Relaxed surfaces of FeNbTe2 (P21/c)

Miller indices refer to the conventional cell with roughly a = 7.3 Å, b = 6.3 Å, c = 8.0 Å, beta = 92.3°. A slab's termination, or an adsorbate's site, needn't be the most stable one. Unless it was free, the lattice is the bulk crystal's, which may come from another functional.

A (100) slab (8 Fe, 8 Nb and 16 Te atoms, net moment 15.9 μB), relaxed in r2SCAN+rVV10:
32
Lattice="6.3572 0 0 0 8.1001 0 0 0 26.747" pbc="T T F"
Te 4.694 1.936 7.387
Te 4.842 5.986 7.387
Te 1.601 3.699 7.967
Te 1.578 7.749 7.967
Fe 5.469 3.952 8.887
Fe 4.067 8.002 8.887
Nb 0.173 1.541 9.51
Nb 3.006 5.591 9.51
Nb 3.355 2.509 9.833
Nb 6.181 6.559 9.833
Fe 2.292 0.097 10.456
Fe 0.887 4.147 10.456
Te 4.775 0.346 11.371
Te 4.761 4.396 11.371
Te 1.518 2.117 11.956
Te 1.66 6.167 11.956
Te 4.697 2.313 14.791
Te 4.839 6.363 14.791
Te 1.583 0.034 15.376
Te 1.596 4.084 15.376
Fe 4.065 0.283 16.291
Fe 5.47 4.333 16.291
Nb 0.177 1.92 16.914
Nb 3.002 5.97 16.914
Nb 3.351 2.889 17.237
Nb 6.184 6.939 17.237
Fe 2.29 0.478 17.86
Fe 0.888 4.528 17.86
Te 4.779 0.731 18.78
Te 4.756 4.781 18.78
Te 1.516 2.494 19.36
Te 1.663 6.544 19.36
